Relaxed structures from a DFT study of the asymmetric 60° grain boundary (-9 3 4)/(-5 -1 20) in C11b WSi2

They can include metastable forms and reference structures, such as a clean host or a free molecule. Learned potentials proposed many of the starting structures, and made any amorphous part.

A form of the boundary (198 Si and 99 W atoms), relaxed in r2SCAN:
297
Lattice="10.1499 0 0.0028 1.0284 11.9208 0.0047 -3.7443 4.2151 33.5547" pbc="T T T"
W 0 0 0
Si 8.121 6.615 0.119
Si 5.078 1.277 0.217
W 3.058 7.888 0.32
Si 10.151 2.582 0.461
Si 8.123 9.166 0.563
W 5.071 3.864 0.655
Si 3.06 10.475 0.771
Si 10.154 5.133 0.891
W 8.132 11.743 0.996
Si 5.08 6.437 1.123
Si 2.039 1.111 1.22
W 10.159 7.716 1.32
Si 7.092 2.409 1.468
Si 5.087 8.992 1.549
W 2.042 3.682 1.669
Si 10.163 10.304 1.767
Si 7.105 4.964 1.897
W 5.078 11.574 1.988
Si 2.056 6.261 2.082
Si 9.133 0.935 2.23
W 7.111 7.532 2.358
Si 4.066 2.229 2.451
Si 2.055 8.823 2.521
W 9.134 3.518 2.661
Si 7.097 10.131 2.799
Si 4.086 4.784 2.924
W 2.055 11.415 2.984
Si 9.127 6.08 3.109
Si 6.087 0.768 3.218
W 4.05 7.375 3.318
Si 1.005 2.051 3.475
Si 9.132 8.662 3.526
W 6.108 3.323 3.617
Si 1.026 4.597 3.843
Si 4.079 9.955 3.768
W 9.134 11.228 3.967
Si 6.033 5.891 4.205
Si 3.067 0.594 4.281
W 1.021 7.199 4.275
Si 8.114 1.893 4.472
Si 6.079 8.462 4.561
W 3.035 3.165 4.653
Si 1.08 9.848 4.664
W 6.113 11.054 4.95
Si 8.065 4.422 4.95
Si 3.072 5.743 5.127
Si 0.971 12.368 5.3
Si 5.079 1.796 5.409
W 8.148 7.019 5.37
W -0.001 3.009 5.614
Si 3.052 8.306 5.599
Si 8.105 9.623 5.801
Si 0.051 5.503 5.915
W 3.057 10.886 5.995
Si 8.099 12.191 6.205
W 5.035 6.869 6.331
Si 0.125 8.342 6.253
Si 1.98 1.553 6.426
Si 4.682 4.147 6.527
W 7.008 2.844 6.667
Si 5.097 9.467 6.687
Si 2.018 4.131 6.849
W 10.168 10.701 6.848
Si 6.927 5.373 7.082
W 1.85 6.707 7.279
Si 7.031 8.033 7.556
Si 9.347 6.886 7.714
Si 1.953 9.285 7.761
Si 4.634 11.552 7.926
W 7.022 10.577 7.986
Si 1.908 11.929 8.163
W 9.55 12.723 8.345
Si 5.965 1.254 8.395
Si 3.445 1.969 8.52
Si 8.698 3.309 8.473
W 0.942 2.537 8.669
Si 5.945 3.813 8.844
W 3.442 4.491 8.923
Si 0.915 5.096 9.118
Si 3.573 7.138 9.17
Si 8.431 5.633 9.342
W 6.007 6.364 9.348
Si 0.887 7.72 9.528
W 8.482 8.262 9.692
Si 5.945 8.962 9.726
Si 3.435 9.613 9.821
W 0.914 10.254 9.958
Si 8.581 10.87 9.965
Si 6.006 11.521 10.186
W 3.468 12.197 10.268
Si 0.906 12.849 10.402
Si 7.49 1.576 10.509
W 4.952 2.198 10.638
Si 2.442 2.869 10.719
Si -0.12 3.47 10.868
W 7.495 4.11 11.004
Si 4.958 4.772 11.06
Si 2.445 5.461 11.148
W -0.104 6.043 11.318
Si 7.487 6.725 11.414
Si 4.949 7.334 11.504
W 2.435 7.996 11.619
Si -0.105 8.635 11.722
Si 7.498 9.285 11.832
W 4.963 9.912 11.956
Si 2.436 10.564 12.018
Si -0.106 11.197 12.164
W 7.52 11.843 12.291
Si 4.987 12.475 12.391
Si 2.445 13.131 12.512
W -1.111 1.848 12.645
Si 6.493 2.475 12.734
Si 3.953 3.14 12.851
W 1.432 3.784 12.96
Si -1.111 4.415 13.072
Si 6.489 5.061 13.19
W 3.957 5.708 13.295
Si 1.437 6.35 13.384
Si 9.033 6.997 13.525
W 6.499 7.633 13.634
Si 3.97 8.273 13.72
Si 1.426 8.925 13.837
W 9.043 9.566 13.955
Si 6.509 10.198 14.048
Si 3.96 10.851 14.173
W 1.435 11.491 14.278
Si 9.048 12.13 14.382
Si 6.506 12.775 14.511
W 3.974 13.421 14.615
Si 0.414 2.142 14.716
Si 8.021 2.787 14.851
W 5.483 3.427 14.96
Si 2.955 4.07 15.052
Si 0.414 4.72 15.18
W 8.027 5.356 15.291
Si 5.494 5.996 15.386
Si 2.95 6.648 15.511
W 0.419 7.287 15.616
Si 8.033 7.925 15.716
Si 5.489 8.573 15.844
W 2.958 9.214 15.943
Si 0.426 9.854 16.041
Si 8.031 10.502 16.174
W 5.498 11.142 16.277
Si 2.967 11.781 16.375
Si 0.424 12.431 16.504
W 8.037 13.069 16.612
Si 5.507 13.707 16.713
Si 1.936 2.441 16.841
W -0.594 3.079 16.943
Si 7.02 3.717 17.05
Si 4.476 4.367 17.179
W 1.945 5.006 17.278
Si -0.588 5.647 17.381
Si 7.017 6.294 17.513
W 4.485 6.934 17.611
Si 1.954 7.575 17.71
Si -0.589 8.223 17.839
W 7.024 8.861 17.938
Si 4.494 9.501 18.043
Si 1.949 10.152 18.168
W -0.584 10.793 18.263
Si 7.03 11.428 18.374
Si 4.488 12.078 18.502
W 1.96 12.722 18.594
Si -0.578 13.361 18.703
Si 7.029 14.006 18.838
W 3.469 2.728 18.939
Si 0.937 3.374 19.043
Si -1.605 4.019 19.172
W 6.008 4.657 19.276
Si 3.484 5.297 19.382
Si 0.935 5.95 19.506
W -1.6 6.582 19.599
Si 6.017 7.223 19.718
Si 3.474 7.876 19.834
W 0.944 8.515 19.92
Si -1.59 9.151 20.029
Si 6.006 9.799 20.17
W 3.486 10.44 20.259
Si 0.954 11.087 20.364
Si 8.555 11.733 20.482
W 6.011 12.365 20.594
Si 3.49 13.008 20.703
Si 0.95 13.674 20.82
W 8.554 14.3 20.909
Si 4.998 3.017 21.042
Si 2.456 3.673 21.163
W -0.077 4.306 21.264
Si 7.549 4.951 21.39
Si 5.007 5.584 21.536
W 2.48 6.237 21.598
Si -0.055 6.863 21.722
Si 7.548 7.514 21.832
W 5.008 8.152 21.935
Si 2.494 8.814 22.05
Si -0.044 9.423 22.141
W 7.548 10.106 22.236
Si 4.998 10.688 22.406
Si 2.485 11.377 22.495
W -0.052 12.039 22.55
Si 7.563 12.679 22.686
Si 5.001 13.279 22.835
W 2.491 13.951 22.916
Si -0.047 14.572 23.045
Si 6.537 3.299 23.152
W 3.976 3.951 23.287
Si 1.437 4.628 23.368
Si -1.138 5.278 23.589
W 6.529 5.894 23.596
Si 4.008 6.535 23.733
Si 1.498 7.186 23.828
W -1.038 7.887 23.862
Si 6.556 8.428 24.027
W 1.436 9.784 24.206
Si -0.988 10.515 24.212
Si 3.87 9.01 24.384
Si 6.528 11.052 24.436
W 4.001 11.657 24.631
Si 1.498 12.336 24.71
W 6.502 13.612 24.885
Si 3.998 14.179 25.034
Si -1.255 12.839 25.081
W -2.107 3.425 25.209
Si 1.478 14.895 25.159
Si 5.535 4.22 25.391
Si 2.809 4.597 25.629
W 0.421 5.571 25.569
Si 5.49 6.863 25.793
Si -1.904 9.263 25.841
Si 0.412 8.116 25.998
W 5.593 9.442 26.276
Si 0.516 10.775 26.473
W -2.725 5.447 26.706
Si 5.426 12.018 26.705
Si 2.346 6.681 26.867
W 0.435 13.305 26.887
Si 2.762 12.001 27.027
Si 5.464 14.595 27.128
W 2.408 9.279 27.223
Si -0.655 3.957 27.349
Si 7.318 7.807 27.301
W 4.386 5.263 27.559
Si 7.392 10.646 27.639
Si -0.662 6.525 27.753
W 7.444 13.139 27.94
Si 4.391 7.843 27.955
Si 2.364 14.352 28.145
W -0.705 9.13 28.184
Si 6.472 3.781 28.254
Si 4.371 10.405 28.427
W 1.33 5.095 28.604
Si -0.622 11.726 28.604
Si 6.363 6.3 28.89
W 4.408 12.983 28.901
Si 1.364 7.687 28.993
Si -0.671 14.256 29.082
W 6.422 8.95 29.279
Si 1.411 10.258 29.349
Si 4.377 15.554 29.274
W -1.691 4.921 29.588
Si 6.417 11.551 29.712
Si 3.364 6.194 29.786
W 1.335 12.825 29.937
Si -1.689 7.487 30.028
Si 6.438 14.097 30.079
W 3.393 8.774 30.236
Si 1.356 15.38 30.336
Si -1.684 10.069 30.445
W 5.388 4.733 30.57
Si 3.357 11.364 30.63
Si 0.347 6.017 30.755
W -1.69 12.631 30.893
Si 5.388 7.325 31.033
Si 3.378 13.919 31.103
W 0.332 8.617 31.196
Si -1.69 15.213 31.324
Si 5.387 9.887 31.472
W 2.365 4.574 31.566
Si 0.338 11.185 31.657
Si -2.72 5.845 31.787
W 5.402 12.466 31.885
Si 2.356 7.157 32.005
Si 0.351 13.74 32.086
W -2.716 8.432 32.234
Si 5.404 15.037 32.334
Si 2.363 9.712 32.431
W -0.688 4.405 32.558
Si -2.711 11.016 32.663
Si 4.383 5.674 32.783
W 2.372 12.284 32.899
Si -0.679 6.982 32.992
Si -2.708 13.567 33.093
W 4.386 8.26 33.234
Si 2.365 14.871 33.337
Si -0.678 9.533 33.435

A form of the boundary (192 Si and 96 W atoms), relaxed in r2SCAN:
288
Lattice="10.1499 0 0.0093 1.0284 11.9208 -0.004 -1.1762 -1.5467 32.5658" pbc="T T T"
W 5.589 5.96 0
Si 2.538 0.652 0.105
Si 10.665 7.237 0.228
W 7.617 1.928 0.336
Si 5.593 8.541 0.445
Si 2.543 3.205 0.544
W 10.667 9.821 0.673
Si 7.62 4.51 0.785
Si 5.596 11.093 0.883
W 2.538 5.791 0.984
Si 9.642 0.478 1.116
Si 7.621 7.064 1.226
W 4.569 1.753 1.319
Si 2.539 8.365 1.457
Si 9.647 3.03 1.554
W 7.623 9.646 1.674
Si 4.569 4.338 1.783
Si 2.546 10.92 1.884
W 9.657 5.609 2.005
Si 6.596 0.305 2.124
Si 4.583 6.902 2.21
W 1.523 1.577 2.321
Si 6.599 2.857 2.549
Si 9.649 8.196 2.463
W 4.575 9.467 2.667
Si 1.536 4.167 2.761
Si 9.65 10.746 2.903
W 6.608 5.447 2.981
Si 3.562 0.134 3.087
Si 1.548 6.718 3.258
W 8.633 1.399 3.351
Si 3.561 2.695 3.542
Si 6.599 8.015 3.457
W 1.514 9.308 3.663
Si 8.612 3.989 3.795
W 3.595 5.259 3.917
Si 6.613 10.576 3.898
Si 0.5 -0.049 4.104
Si 8.629 6.558 4.214
W 5.57 1.232 4.311
Si 0.508 2.535 4.525
Si 3.521 7.808 4.511
W 8.622 9.131 4.686
Si 5.589 3.819 4.756
Si 3.574 10.365 4.852
W 0.493 5.094 4.969
Si 7.585 -0.21 5.156
W 2.535 1.089 5.301
Si 5.547 6.362 5.258
Si 0.549 7.668 5.476
Si 7.583 2.335 5.573
Si 2.586 3.849 5.694
W 5.585 8.954 5.664
W 7.613 4.904 5.93
Si 10.662 10.209 5.963
Si 5.603 11.537 6.132
W 9.702 0.909 6.386
Si 7.617 7.463 6.413
Si 4.582 2.183 6.571
W 2.565 8.784 6.627
Si 9.565 3.495 6.73
Si 2.188 6.131 6.881
Si 2.628 11.288 6.924
W 4.55 4.751 6.978
Si 7.533 10.068 6.992
Si 9.66 6.054 7.17
W 6.572 0.74 7.294
Si 1.704 2.306 7.275
Si 4.547 7.311 7.44
W 9.567 8.62 7.642
Si 6.578 3.401 7.747
Si 4.576 9.893 7.882
Si 9.528 11.172 8.106
W 3.394 0.611 8.288
Si 8.481 1.873 8.552
W 6.602 8.329 8.592
Si 0.757 0.775 8.69
Si 3.719 3.156 8.824
Si 0.92 3.847 8.941
Si 6.192 5.762 8.87
W 8.577 4.384 8.989
Si 3.499 5.758 9.164
W 0.921 6.374 9.278
Si 8.503 6.943 9.438
Si 1.083 8.953 9.536
W 3.534 8.324 9.652
Si 8.515 9.625 9.847
W 6.018 10.448 9.983
Si 3.499 10.88 10.118
Si 5.126 1.098 10.155
Si -0.16 -0.489 10.324
W 7.534 0.243 10.356
Si 2.464 1.554 10.562
W -0.089 2.173 10.65
Si 7.5 2.83 10.731
Si 4.991 3.502 10.891
W 2.468 4.115 10.957
Si 10.067 4.787 11.077
Si 7.491 5.402 11.165
W 4.995 6.032 11.306
Si 2.471 6.703 11.367
Si 10.078 7.367 11.471
Si 5.069 8.618 11.623
W 7.548 7.967 11.65
Si 2.476 9.239 11.842
W 10.074 9.891 11.968
Si 7.519 10.555 12.077
Si 5.007 11.235 12.179
W 1.429 -0.089 12.317
Si 9.04 0.564 12.416
Si 6.505 1.198 12.532
W 3.991 1.863 12.626
Si 1.451 2.488 12.741
Si 9.041 3.135 12.857
W 6.533 3.769 12.961
Si 4.005 4.454 13.046
Si 1.451 5.07 13.181
W 9.069 5.702 13.3
Si 6.531 6.354 13.384
Si 3.998 7.012 13.487
W 1.449 7.633 13.625
Si 9.055 8.258 13.715
Si 6.523 8.916 13.835
W 4.007 9.566 13.945
Si 1.469 10.188 14.064
Si 9.066 10.841 14.192
W 5.515 -0.427 14.308
Si 2.986 0.208 14.393
Si 0.434 0.858 14.528
W 8.054 1.497 14.635
Si 5.522 2.138 14.734
Si 2.984 2.79 14.846
W 0.444 3.429 14.948
Si 8.063 4.07 15.063
Si 5.513 4.716 15.184
W 2.983 5.356 15.28
Si 0.447 5.998 15.382
Si 8.049 6.639 15.518
W 5.521 7.281 15.621
Si 2.991 7.922 15.705
Si 0.441 8.57 15.839
W 8.062 9.207 15.955
Si 5.528 9.845 16.049
Si 2.992 10.502 16.17
W 0.455 11.141 16.279
Si 7.01 -0.128 16.401
Si 4.474 0.529 16.523
W 1.94 1.167 16.616
Si 9.561 1.804 16.732
Si 7.011 2.452 16.866
W 4.481 3.093 16.95
Si 1.953 3.735 17.053
Si 9.555 4.376 17.189
W 7.019 5.018 17.292
Si 4.489 5.658 17.388
Si 1.939 6.304 17.508
W 9.558 6.945 17.624
Si 7.018 7.584 17.725
Si 4.48 8.236 17.837
W 1.948 8.877 17.936
Si 9.568 9.517 18.043
Si 7.016 10.166 18.178
W 4.487 10.801 18.263
Si 0.936 -0.467 18.379
Si 8.533 0.186 18.507
W 5.995 0.808 18.626
Si 3.479 1.458 18.736
Si 0.947 2.116 18.856
W 8.553 2.741 18.946
Si 6.004 3.362 19.084
Si 3.471 4.02 19.187
W 0.933 4.672 19.271
Si 8.551 5.304 19.39
Si 5.998 5.92 19.525
W 3.469 6.605 19.61
Si 0.961 7.239 19.714
Si 8.551 7.886 19.83
W 6.011 8.511 19.945
Si 3.497 9.176 20.039
Si 0.962 9.81 20.155
W 8.573 10.463 20.255
Si 4.995 -0.861 20.392
Si 2.483 -0.181 20.494
W -0.072 0.483 20.603
Si 7.526 1.135 20.729
Si 4.933 1.756 20.948
W 2.454 2.407 20.921
Si -0.076 3.007 21.1
Si 7.531 3.671 21.204
W 5.007 4.342 21.265
Si 2.511 4.972 21.406
Si -0.065 5.587 21.494
W 7.534 6.259 21.615
Si 5.011 6.872 21.68
Si 2.502 7.544 21.84
W 10.091 8.201 21.921
Si 7.538 8.82 22.009
W 2.468 10.131 22.215
Si 9.134 -1.057 22.251
Si 4.876 9.276 22.416
Si 6.503 -0.506 22.453
W 3.984 -0.074 22.588
Si 1.487 0.749 22.724
W 6.469 2.05 22.919
Si 8.919 1.421 23.035
Si 1.499 3.431 23.133
W 9.081 4 23.293
Si 6.503 4.616 23.407
W 1.425 5.99 23.582
Si 9.082 6.527 23.631
Si 3.81 4.612 23.701
Si 6.283 7.218 23.747
Si 9.245 9.599 23.881
W 3.4 2.045 23.979
Si 1.521 8.501 24.019
W 6.608 9.763 24.284
Si 0.474 -0.798 24.465
Si 5.426 0.481 24.689
Si 3.424 6.973 24.824
W 0.435 1.754 24.929
Si 5.455 3.063 25.131
Si 8.298 8.068 25.297
W 3.43 9.634 25.277
Si 0.342 4.32 25.401
Si 7.374 -0.914 25.647
Si 2.469 0.306 25.579
W 5.452 5.623 25.593
Si 7.814 4.243 25.69
Si 0.437 6.879 25.841
W 7.437 1.59 25.944
Si 5.42 8.191 26
Si 2.385 2.911 26.158
W 0.3 9.465 26.185
Si 4.399 -1.163 26.439
Si -0.66 0.165 26.608
W 2.389 5.47 26.641
W 4.417 1.421 26.907
Si 7.416 6.525 26.877
Si 2.419 8.039 26.998
Si 9.453 2.707 27.095
Si 4.455 4.012 27.313
W 7.468 9.285 27.271
Si 2.417 10.584 27.415
W 9.509 5.28 27.602
Si 6.428 0.009 27.72
Si 4.413 6.555 27.815
W 1.38 1.243 27.885
Si 9.494 7.839 28.047
Si 6.481 2.566 28.06
W 4.432 9.143 28.26
Si 1.373 3.816 28.357
Si 9.502 10.423 28.467
Si 3.389 -0.202 28.673
W 6.407 5.115 28.654
Si 1.39 6.386 28.776
W 8.488 1.066 28.908
Si 6.441 7.679 29.029
Si 3.403 2.359 29.114
W 1.369 8.975 29.22
Si 8.454 3.656 29.313
Si 6.44 10.24 29.485
W 3.395 4.927 29.59
Si 0.352 -0.372 29.668
Si 8.466 6.207 29.81
W 5.427 0.907 29.904
Si 3.403 7.517 30.022
Si 0.353 2.178 30.108
W 8.479 8.798 30.25
Si 5.419 3.472 30.361
Si 3.406 10.069 30.447
W 0.345 4.765 30.566
Si 7.456 -0.546 30.687
Si 5.433 6.036 30.788
W 2.379 0.728 30.897
Si 0.355 7.344 31.017
Si 7.463 2.009 31.115
Si 2.381 3.311 31.345
W 5.433 8.621 31.253
Si 0.36 9.896 31.455
W 7.464 4.583 31.587
Si 4.406 -0.719 31.688
Si 2.382 5.864 31.786
W -0.665 0.553 31.898
Si 7.459 7.169 32.027
Si 4.409 1.833 32.126
W 2.385 8.446 32.235
Si -0.663 3.138 32.343
Si 7.465 9.722 32.466

A form of the boundary (192 Si and 96 W atoms), relaxed in r2SCAN:
288
Lattice="10.1499 0 0.0057 1.0284 11.9208 -0.0005 -1.2359 -1.5552 32.5698" pbc="T T T"
W 5.589 5.96 0
Si 2.539 0.651 0.115
Si 10.667 7.238 0.222
W 7.616 1.929 0.332
Si 5.592 8.542 0.444
Si 2.543 3.203 0.554
W 10.668 9.82 0.669
Si 7.62 4.511 0.778
Si 5.592 11.096 0.891
W 2.539 5.79 0.991
Si 9.644 0.477 1.111
Si 7.622 7.064 1.218
W 4.57 1.753 1.326
Si 2.541 8.366 1.458
Si 9.651 3.026 1.554
W 7.622 9.648 1.664
Si 4.565 4.339 1.795
Si 2.549 10.923 1.888
W 9.662 5.61 2
Si 6.595 0.306 2.122
Si 4.576 6.897 2.216
W 1.515 1.581 2.322
Si 9.656 8.199 2.448
Si 6.599 2.857 2.546
W 4.571 9.464 2.667
Si 1.536 4.157 2.775
Si 9.658 10.756 2.888
W 6.617 5.443 2.985
Si 3.536 0.134 3.134
W 8.635 1.405 3.335
Si 1.552 6.714 3.254
Si 6.599 8.026 3.438
Si 3.557 2.686 3.548
W 1.516 9.304 3.661
Si 8.652 3.982 3.756
Si 6.602 10.583 3.891
W 3.583 5.246 3.952
Si 0.505 -0.046 4.115
Si 8.643 6.557 4.187
W 5.578 1.24 4.319
Si 3.509 7.826 4.513
Si 0.544 2.511 4.601
W 8.633 9.146 4.645
Si 5.574 3.809 4.752
Si 3.55 10.39 4.889
W 0.504 5.089 4.977
Si 7.591 -0.221 5.144
Si 5.525 6.382 5.2
W 2.548 1.063 5.284
Si 7.611 2.32 5.514
Si 0.56 7.687 5.457
W 5.574 8.953 5.648
Si 2.549 3.725 5.743
W 7.611 4.924 5.946
Si 10.672 10.233 5.957
Si 5.583 11.539 6.128
W 9.63 0.905 6.337
Si 7.666 7.562 6.317
Si 4.493 2.153 6.603
Si 9.65 3.468 6.743
W 2.557 8.794 6.653
Si 2.203 6.118 6.837
W 4.575 4.741 7.012
Si 7.557 10.096 6.962
Si 2.577 11.377 7.014
Si 9.716 6.089 7.136
W 6.566 0.727 7.275
Si 4.517 7.346 7.457
Si 6.616 3.233 7.583
W 9.582 8.633 7.615
Si 6.716 6.067 7.918
Si 4.56 9.922 7.877
Si 9.578 11.179 8.093
W 3.42 0.598 8.328
Si 1.032 1.525 8.279
Si 8.52 1.836 8.536
W 6.633 8.41 8.522
Si 3.3 3.153 8.66
Si 0.897 3.897 8.86
W 8.46 4.408 8.964
Si 3.458 5.795 9.183
W 0.898 6.399 9.266
Si 5.783 4.624 9.374
Si 8.508 7.001 9.463
Si 1.112 9.071 9.49
W 3.534 8.316 9.655
Si 8.521 9.657 9.831
W 6.009 10.463 9.982
Si 3.439 10.891 10.068
Si -0.113 -0.392 10.171
Si 5.103 1.042 10.165
W 7.522 0.257 10.349
Si 2.429 1.524 10.546
W -0.111 2.209 10.601
Si 7.488 2.807 10.778
Si 4.852 3.373 11.003
W 2.414 4.114 10.965
Si 10.034 4.794 11.042
Si 7.468 5.442 11.2
W 4.93 5.989 11.369
Si 2.437 6.716 11.377
Si 10.068 7.397 11.469
W 7.513 7.976 11.635
Si 5.034 8.597 11.633
Si 2.444 9.256 11.825
W 10.06 9.926 11.941
Si 7.501 10.561 12.072
Si 4.969 11.224 12.168
W 1.397 -0.079 12.302
Si 9.033 0.571 12.384
Si 6.48 1.186 12.545
W 3.938 1.834 12.669
Si 1.412 2.482 12.739
Si 9.016 3.14 12.854
W 6.49 3.76 12.975
Si 3.944 4.444 13.086
Si 1.406 5.073 13.182
W 9.031 5.707 13.286
Si 6.493 6.361 13.394
Si 3.954 7.013 13.504
W 1.412 7.639 13.623
Si 9.029 8.282 13.693
Si 6.491 8.922 13.833
W 3.971 9.567 13.946
Si 1.436 10.196 14.055
Si 9.042 10.852 14.18
W 5.484 -0.43 14.309
Si 2.939 0.194 14.404
Si 0.399 0.858 14.525
W 8.025 1.502 14.635
Si 5.486 2.132 14.746
Si 2.937 2.779 14.861
W 0.404 3.432 14.95
Si 8.032 4.072 15.062
Si 5.478 4.716 15.193
W 2.94 5.351 15.292
Si 0.413 6.001 15.383
Si 8.021 6.649 15.51
W 5.489 7.284 15.621
Si 2.953 7.924 15.71
Si 0.405 8.574 15.838
W 8.033 9.214 15.944
Si 5.494 9.851 16.049
Si 2.953 10.498 16.176
W 0.42 11.142 16.285
Si 6.99 -0.133 16.399
Si 4.448 0.515 16.526
W 1.909 1.152 16.631
Si 9.538 1.792 16.737
Si 6.99 2.442 16.865
W 4.453 3.081 16.954
Si 1.921 3.717 17.065
Si 9.529 4.364 17.192
W 7.003 5.014 17.283
Si 4.465 5.65 17.382
Si 1.91 6.294 17.513
W 9.538 6.933 17.625
Si 7.005 7.587 17.714
Si 4.456 8.233 17.829
W 1.917 8.864 17.94
Si 9.544 9.508 18.05
Si 7.003 10.172 18.171
W 4.459 10.796 18.266
Si 0.901 -0.486 18.395
Si 8.506 0.17 18.519
W 5.972 0.799 18.629
Si 3.451 1.444 18.742
Si 0.914 2.084 18.882
W 8.531 2.727 18.952
Si 5.988 3.353 19.071
Si 3.449 4.005 19.181
W 0.911 4.658 19.289
Si 8.537 5.292 19.393
Si 5.999 5.922 19.489
W 3.452 6.606 19.6
Si 0.926 7.226 19.721
Si 8.53 7.883 19.836
W 6.004 8.532 19.906
Si 3.462 9.18 20.03
Si 0.91 9.794 20.191
W 8.545 10.445 20.273
Si 4.973 -0.858 20.407
Si 2.442 -0.195 20.503
W -0.117 0.439 20.634
Si 7.499 1.11 20.75
Si 4.908 1.768 20.942
W 2.43 2.389 20.94
Si -0.125 2.968 21.106
Si 7.506 3.649 21.198
W 5.012 4.377 21.206
Si 2.474 4.923 21.375
Si -0.092 5.572 21.533
W 7.529 6.252 21.61
Si 5.091 6.992 21.572
Si 2.454 7.558 21.797
W 10.053 8.156 21.974
Si 7.513 8.842 22.029
W 2.42 10.109 22.226
Si 4.839 9.324 22.41
Si 10.056 10.757 22.404
Si 6.503 -0.526 22.507
W 3.933 -0.097 22.592
Si 1.422 0.709 22.744
W 6.408 2.05 22.92
Si 8.831 1.294 23.085
Si 1.435 3.365 23.112
Si 4.16 5.742 23.201
W 9.045 3.967 23.309
Si 6.485 4.57 23.392
W 1.482 5.958 23.611
Si 9.045 6.469 23.715
Si 6.643 7.212 23.915
Si 1.422 8.53 24.039
W 3.309 1.955 24.053
W 6.522 9.768 24.247
Si 8.91 8.84 24.296
Si 0.365 -0.813 24.482
Si 5.382 0.444 24.697
Si 3.226 4.298 24.657
W 0.361 1.733 24.96
Si 3.326 7.132 24.992
Si 5.425 3.02 25.118
W 3.377 9.639 25.3
Si 0.227 4.276 25.439
Si 7.366 -1.011 25.561
Si 2.386 0.27 25.613
W 5.368 5.625 25.563
Si 7.74 4.248 25.738
Si 0.292 6.897 25.832
W 7.385 1.572 25.922
Si 5.449 8.213 25.972
W 0.312 9.461 26.238
Si 2.276 2.804 26.258
Si 4.359 -1.173 26.447
Si -0.73 0.133 26.618
W 2.331 5.442 26.629
Si 7.394 6.641 26.832
W 4.368 1.413 26.927
Si 9.383 2.679 27.118
Si 2.331 8.046 27.061
W 7.395 9.303 27.291
Si 4.418 3.983 27.375
Si 2.351 10.587 27.431
W 9.438 5.276 27.598
Si 6.392 -0.024 27.686
Si 4.368 6.557 27.823
W 1.31 1.22 27.93
Si 9.399 7.855 27.974
Si 6.434 2.54 28.062
W 4.364 9.125 28.256
Si 1.299 3.809 28.388
Si 9.437 10.411 28.46
W 6.36 5.119 28.623
Si 3.34 -0.217 28.684
Si 1.29 6.384 28.819
W 8.426 1.062 28.914
Si 6.386 7.679 29.027
Si 3.343 2.34 29.137
W 1.308 8.961 29.24
Si 8.391 3.651 29.321
Si 6.406 10.231 29.441
W 3.326 4.922 29.59
Si 0.284 -0.39 29.687
Si 8.406 6.208 29.8
W 5.371 0.901 29.908
Si 3.343 7.509 30.029
Si 0.286 2.166 30.127
W 8.427 8.785 30.253
Si 5.366 3.468 30.359
Si 3.347 10.059 30.453
W 0.281 4.755 30.575
Si 7.394 -0.558 30.687
Si 5.377 6.027 30.78
W 2.321 0.718 30.911
Si 0.291 7.34 31.021
Si 7.402 2 31.117
W 5.372 8.613 31.249
Si 2.32 3.302 31.357
Si 0.298 9.889 31.464
W 7.403 4.576 31.584
Si 4.35 -0.73 31.684
Si 2.322 5.855 31.797
W -0.726 0.546 31.906
Si 7.4 7.163 32.021
Si 4.35 1.823 32.131
W 2.327 8.437 32.243
Si -0.725 3.128 32.353
Si 7.404 9.715 32.46
